Relaxed crystal structures

CePtBi (F-43m), relaxed in r2SCAN:
{"group": "F-43m", "cell": {"a": 6.867}, "sites": [["Ce", "4a", 0, 0, 0], ["Pt", "4c", 0.25, 0.25, 0.25], ["Bi", "4b", 0.5, 0.5, 0.5]]}

LiPtBi (F-43m), relaxed in r2SCAN:
{"group": "F-43m", "cell": {"a": 6.332}, "sites": [["Li", "4a", 0, 0, 0], ["Pt", "4c", 0.25, 0.25, 0.25], ["Bi", "4b", 0.5, 0.5, 0.5]]}

MgPtBi (F-43m), relaxed in r2SCAN:
{"group": "F-43m", "cell": {"a": 6.465}, "sites": [["Mg", "4a", 0, 0, 0], ["Pt", "4c", 0.25, 0.25, 0.25], ["Bi", "4b", 0.5, 0.5, 0.5]]}

ScPtBi (P4/nmm), relaxed in r2SCAN:
{"group": "P4/nmm", "origin": 2, "cell": {"a": 4.718, "c": 6.252}, "sites": [["Pt", "2a", 0.75, 0.25, 0], ["Sc", "2c", 0.25, 0.25, 0.2246], ["Bi", "2c", 0.25, 0.25, 0.7118]]}

MgPtSn (F-43m), relaxed in r2SCAN:
{"group": "F-43m", "cell": {"a": 6.297}, "sites": [["Mg", "4a", 0, 0, 0], ["Pt", "4c", 0.25, 0.25, 0.25], ["Sn", "4b", 0.5, 0.5, 0.5]]}

LiPtBi (F-43m), relaxed in MS2:
{"group": "F-43m", "cell": {"a": 6.287}, "sites": [["Li", "4a", 0, 0, 0], ["Pt", "4c", 0.25, 0.25, 0.25], ["Bi", "4b", 0.5, 0.5, 0.5]]}
